Relaxed structures: amorphous Co44Fe37B19

A learned potential made each cell by melting and quenching, and DFT then relaxed it at 0 K.

A cell of the glass, with its volume free (B19Co43Fe36), relaxed in r2SCAN:
98
Lattice="9.9992 0 0 0 9.9992 0 0 0 9.9992" pbc="T T T"
Co 1.458 6.71 0.138
Co 9.925 0.731 0.331
Fe 2.69 4.457 0.259
Co 4.334 6.238 0.579
Co 7.459 8.162 0.739
B 6.292 9.982 0.692
B 5.8 4.626 1.041
Fe 0.475 4.724 1.142
Co 1.725 2.288 1.188
Co 7.978 4.975 1.227
Co 4.242 2.691 1.321
Fe 9.163 2.716 1.27
Co 5.038 8.52 1.304
B 9.157 9.124 1.396
Fe 2.982 0.243 1.523
Co 6.707 2.805 1.56
Fe 1.176 8.635 1.554
Co 9.465 6.929 1.677
Co 7.866 0.557 1.775
Fe 6.37 6.473 1.984
B 3.214 8.237 2.149
Co 5.364 0.754 2.304
Fe 2.365 6.344 2.305
Co 0.487 0.703 2.684
Co 4.644 4.99 2.708
B 4.451 7.096 2.736
Co 2.625 3.82 2.801
B 8.999 4.368 2.878
Co 0.476 2.918 3.21
Fe 6.56 8.493 3.162
B 0.571 7.334 3.317
Fe 8.113 2.419 3.445
Fe 9.207 8.841 3.434
Fe 3.089 1.546 3.516
Co 5.314 2.762 3.479
Co 6.988 4.528 3.532
Co 0.668 5.298 3.687
Co 4.284 9.056 3.719
Fe 8.339 6.403 3.8
Fe 1.902 8.982 3.907
Fe 7.497 0.36 4.244
B 1.779 6.796 4.426
Fe 3.232 5.314 4.6
Fe 5.563 6.568 4.641
B 5.36 4.444 4.705
B 1.59 1.076 4.828
Co 5.386 1.014 5.007
Fe 9.069 4.111 5.1
Fe 9.607 1.353 5.197
Fe 1.54 3.343 5.189
Co 3.864 3.113 5.275
Co 7.606 8.068 5.306
Fe 0.069 7.455 5.378
Co 6.872 2.819 5.497
B 9.117 9.383 5.55
Co 3.335 0.325 5.741
B 6.944 4.948 5.672
Fe 3.175 7.562 5.704
Co 5.421 8.687 5.767
Fe 1.402 5.65 6.237
Fe 1.12 9.456 6.265
Co 7.66 0.426 6.561
Fe 4.853 5.103 6.632
Fe 1.736 1.758 6.988
B 0.487 3.869 7.018
Co 8.953 5.499 6.962
B 4.807 7.191 7.042
Co 8.862 2.675 7.061
Fe 6.812 6.577 7.069
Co 4.679 2.486 7.247
Co 8.883 8.252 7.325
B 6.839 8.685 7.334
Co 5.46 0.261 7.499
B 6.692 1.929 7.458
Fe 2.68 3.947 7.496
B 3.506 0.786 7.745
Co 6.82 3.994 7.704
Co 3.454 8.76 7.663
Co 1.185 7.552 7.847
Co 9.725 0.516 7.876
Fe 3.352 6.294 8.289
Co 0.957 5.16 8.564
B 7.482 7.748 8.752
Co 5.452 8.016 8.873
Fe 1.844 0.073 9.028
Fe 0.7 2.753 9.046
Fe 7.455 9.837 8.999
Fe 4.754 4.178 9.078
Co 8.789 4.223 9.09
Fe 8.116 2.041 9.245
Fe 3.192 2.187 9.253
Fe 9.049 6.453 9.274
Co 5.81 1.992 9.385
Fe 6.539 5.924 9.422
Co 9.724 8.583 9.544
Co 4.468 0.151 9.624
B 6.837 3.828 9.816
Co 3.084 8.211 9.952

A cell of the glass, with its volume free (B19Co45Fe38), relaxed in r2SCAN:
102
Lattice="10.1641 0 0 0 10.1641 0 0 0 10.1641" pbc="T T T"
Fe 7.047 0.183 0.121
Co 5.108 3.381 0.07
Fe 5.315 5.863 0.087
Co 6.767 7.998 0.15
Fe 2.904 2.525 0.179
Co 4.768 0.765 0.259
B 7.537 6.216 0.28
B 3.262 9.271 0.313
Fe 1.498 0.492 0.429
Fe 1.246 4.403 0.532
Co 7.968 2.544 0.609
Fe 3.13 6.992 0.589
Co 8.911 7.632 1.112
Fe 0.093 2.361 1.233
B 6.22 1.82 1.317
Co 8.849 5.049 1.292
Fe 9.401 10.108 1.29
Fe 4.875 8.488 1.61
Co 0.901 6.49 1.658
Fe 3.478 4.69 1.777
Fe 6.572 4.03 1.872
B 4.694 6.38 2.019
Fe 2.18 8.688 2.032
Fe 3.369 0.515 2.053
Co 4.555 2.531 2.18
Fe 6.705 6.566 2.246
Fe 7.421 9.053 2.32
B 8.781 3.383 2.355
Fe 2.113 2.739 2.544
Co 5.652 0.419 2.826
Co 7.812 1.642 2.756
Fe 1.133 0.562 2.938
Fe 0.036 8.388 2.901
Co 0.431 4.516 2.958
Co 3.211 6.952 3.212
Fe 8.91 6.421 3.31
Fe 5.143 4.957 3.607
Fe 9.951 2.448 3.793
B 3.73 3.336 3.783
Co 7.888 4.206 3.992
Fe 3.98 9.075 3.969
Co 9.254 10.136 4.039
B 7.254 0.175 4.09
Co 2.513 4.925 4.113
Co 5.911 2.594 4.154
B 6.904 6.135 4.225
Fe 3.686 1.274 4.427
Fe 0.893 6.606 4.48
Co 7.392 8.164 4.511
Co 5.228 7.227 4.817
Co 1.65 9.267 4.806
B 0.709 0.914 4.925
Co 1.952 2.837 5.068
Fe 8.173 1.791 5.299
Co 5.809 0.269 5.421
B 4.087 5.708 5.351
Co 9.677 8.227 5.372
Fe 10.101 4.39 5.557
Co 8.482 6.146 5.569
Co 4.225 3.7 5.689
Co 2.787 7.27 5.702
B 7.875 9.728 5.683
B 0.122 2.192 5.904
Fe 6.22 5.1 5.929
B 7.941 3.902 6.024
Fe 6.279 2.39 6.542
Co 2.395 5.059 6.507
Co 3.734 9.261 6.476
Fe 9.733 0.187 6.696
Fe 1.848 0.961 6.7
Co 4.099 1.515 6.731
Fe 6.039 8.398 6.692
B 1.051 3.157 6.979
Fe 0.37 6.672 7.012
Co 8.327 7.997 7.192
Co 1.306 8.805 7.242
Co 4.613 6.463 7.286
Fe 8.932 2.707 7.443
Co 7.576 0.33 7.522
B 7.126 3.958 7.617
Co 8.671 5.205 7.617
Fe 2.975 3.13 7.898
Co 5.135 4.158 7.978
Co 5.38 0.158 8.089
Co 2.543 7.073 8.18
Co 0.948 4.742 8.261
Fe 6.77 6.573 8.308
B 0.809 0.09 8.581
B 6.92 8.882 8.579
Co 2.975 0.256 8.704
B 4.507 1.957 8.761
Co 1.017 2.18 8.822
Co 6.641 2.207 8.86
Fe 4.651 8.306 9.08
Co 9.124 8.966 9.133
Fe 9.173 1.151 9.29
Co 3.221 5.064 9.258
Co 9.542 6.367 9.422
Co 9.429 3.762 9.462
Co 7.209 4.496 9.546
B 1.423 6.267 9.68
Fe 1.16 8.367 9.833

A cell of the glass, with its volume free (B19Co43Fe36), relaxed in r2SCAN:
98
Lattice="10.0059 0 0 0 10.0059 0 0 0 10.0059" pbc="T T T"
Co 9.378 8.007 0.025
Co 5.479 2.708 0.16
Fe 3.258 1.759 0.386
Fe 1.133 0.575 0.467
Fe 1.276 3.522 0.839
Co 6.903 7.337 0.814
Co 4.954 0.243 0.937
Fe 5.305 5.401 1.026
Co 8.731 3.885 1.065
Fe 9.682 6.021 1.138
Co 8.939 9.94 1.129
Fe 7.596 1.808 1.316
Fe 1.51 7.944 1.288
B 6.679 3.703 1.472
Co 4.414 7.765 1.524
Fe 2.315 5.709 1.723
Co 6.787 9.39 1.899
B 2.046 1.94 2.139
Fe 3.605 3.605 2.146
Fe 2.874 0.016 2.17
Co 9.969 2.084 2.19
Fe 7.556 5.507 2.29
Fe 5.542 1.873 2.505
Co 8.648 7.862 2.475
Co 0.561 9.342 2.933
Fe 9.864 4.632 3.123
Fe 5.554 4.306 3.182
Co 6.309 7.235 3.266
Co 8.568 0.725 3.437
Fe 7.733 3.262 3.439
Fe 4.158 6.179 3.356
Co 2.663 7.909 3.449
Co 1.767 3.429 3.538
Fe 4.721 9.37 3.502
Co 0.607 6.843 3.617
B 2.154 5.438 3.797
Co 1.333 1.148 4.083
Fe 3.648 1.846 4.179
Co 6.918 9.453 4.243
B 2.643 9.774 4.283
B 5.744 1.072 4.354
Co 9.711 2.693 4.594
Co 8.417 5.979 4.757
Co 9.044 8.341 4.795
Co 3.558 4.374 4.963
Co 5.681 2.958 5.054
Fe 5.92 5.628 5.161
B 7.167 7.547 5.154
B 3.458 8.733 5.306
B 8.605 4.064 5.388
Co 0.814 4.905 5.396
Fe 7.536 1.726 5.516
Fe 2.756 6.593 5.539
Co 5.208 7.892 5.544
Fe 9.632 0.474 5.667
B 0.234 6.847 5.678
Fe 1.317 8.636 5.719
Co 5.04 0.315 6.023
Co 1.649 2.724 5.973
Fe 2.552 0.586 6.373
Co 7.29 9.209 6.442
B 5.026 4.217 6.52
Co 3.914 2.435 6.601
Co 7.119 4.322 6.746
Fe 9.476 2.904 7.074
Fe 9.134 5.471 7.055
Co 6.932 6.858 7.174
Fe 9.312 8.157 7.284
B 1.136 4.268 7.38
Co 3.17 4.528 7.43
Fe 4.55 6.475 7.371
Fe 3.42 8.578 7.426
B 5.593 8.762 7.379
Co 6.099 2.241 7.543
Fe 1.413 6.434 7.508
Co 8.213 0.866 7.705
Co 0.622 0.614 7.77
Co 4.389 0.741 8.423
Co 1.913 2.615 8.518
Fe 5.508 4.623 8.546
B 2.405 0.426 8.607
B 4.115 2.834 8.567
Fe 1.264 8.497 8.7
B 9.701 6.53 8.787
Co 7.521 8.672 8.796
Fe 7.592 3.304 9.043
B 1.923 4.883 9.019
Co 9.985 4.499 9.058
B 9.33 9.802 9.084
Fe 7.754 5.798 9.276
B 5.703 6.536 9.261
Co 5.246 8.436 9.27
Co 6.721 0.717 9.457
Fe 3.338 6.616 9.477
Fe 9.493 1.991 9.571
B 1.192 6.4 9.727
Co 3.51 4.201 9.898
Co 3.135 9.146 9.942

A cell of the glass, with its volume free (B19Co45Fe38), relaxed in r2SCAN:
102
Lattice="10.1358 0 0 0 10.1358 0 0 0 10.1358" pbc="T T T"
Co 7.523 8.231 0.131
Co 8.833 0.201 0.182
Co 3.873 0.603 0.221
B 4.928 5.754 0.196
Co 8.822 3.783 0.367
Fe 1.349 9.852 0.416
Co 2.338 2.351 0.481
Fe 0.789 7.284 0.483
Fe 4.919 3.32 0.658
Fe 6.131 9.967 0.821
Fe 3.2 6.907 0.88
Fe 6.967 2.248 1.099
Fe 6.818 5.037 1.083
B 9.083 1.977 1.253
B 7.893 7.003 1.733
Co 5.717 7.296 1.71
Co 9.391 8.587 1.677
Co 3.781 8.977 1.674
Co 9.38 5.574 1.895
Co 0.553 3.334 2.035
Co 1.667 5.588 2.25
Fe 0.316 0.787 2.287
Co 2.675 0.793 2.325
Fe 4.438 5.325 2.277
Co 5.087 1.181 2.449
Fe 3.094 3.341 2.404
Co 8.09 0.693 2.633
Co 8.264 3.426 2.619
Fe 1.503 8.517 2.705
B 5.484 9.116 2.735
Fe 5.724 3.547 3.008
Co 7.434 8.496 3.04
Co 7.197 5.742 3.207
B 1.654 2.153 3.512
Co 3.324 7.079 3.459
B 6.883 2.026 3.569
Fe 9.527 7.231 3.743
Fe 9.732 4.758 4.092
B 1.43 6.302 4.135
Fe 3.696 9.386 4.145
Co 9.895 2.294 4.158
B 4.046 3.906 4.184
Fe 5.577 7.477 4.209
Fe 1.93 4.178 4.314
Fe 5.999 0.155 4.355
Co 1.525 0.285 4.445
Fe 3.633 1.87 4.365
Fe 9.441 9.682 4.394
Co 7.547 3.804 4.732
Co 5.307 5.194 4.909
Co 7.935 1.213 5.098
Co 1.447 8.136 5.073
Co 7.901 6.269 5.276
Fe 5.67 2.618 5.443
Co 7.416 8.797 5.527
B 4.532 0.587 5.77
Fe 3.368 6.794 5.866
B 9.862 1.396 5.952
Fe 0.476 5.944 6.027
Fe 1.935 1.849 6.088
Co 0.429 3.535 6.232
Co 3.369 3.997 6.175
B 8.774 4.645 6.229
Fe 9.404 8.021 6.347
Fe 5.086 8.798 6.26
Co 2.927 9.526 6.538
Co 6.062 6.847 6.612
Co 8.311 2.726 6.79
Co 6.695 4.609 6.823
Co 0.683 9.912 6.815
Fe 6.39 0.73 6.936
B 4.719 5.399 6.875
Co 4.094 1.928 7.191
Fe 8.612 0.108 7.281
B 6.254 2.735 7.499
Fe 1.591 7.715 7.502
Co 8.45 6.27 7.589
B 0.153 1.801 7.653
Co 1.98 5.255 7.667
Co 7.121 8.464 7.914
Co 1.985 3.085 8.217
Co 9.651 4.347 8.205
Co 4.696 3.995 8.305
Fe 4.632 9.91 8.308
Co 2.173 0.767 8.502
Co 3.976 6.449 8.484
B 0.329 6.324 8.583
B 0.089 0.368 8.785
Fe 8.155 1.897 8.929
Fe 6.373 6.304 8.93
Fe 9.658 8.432 8.88
B 7.027 0.011 9.014
Fe 7.032 4.001 9.064
Co 5.745 1.741 9.156
B 3.723 2.373 9.183
B 2.082 6.475 9.237
Co 2.787 8.604 9.249
Fe 0.286 2.188 9.803
Co 5.059 8.14 9.754
Fe 8.722 6.225 9.894
Fe 3.123 4.633 10.07
Fe 0.829 4.764 10.108
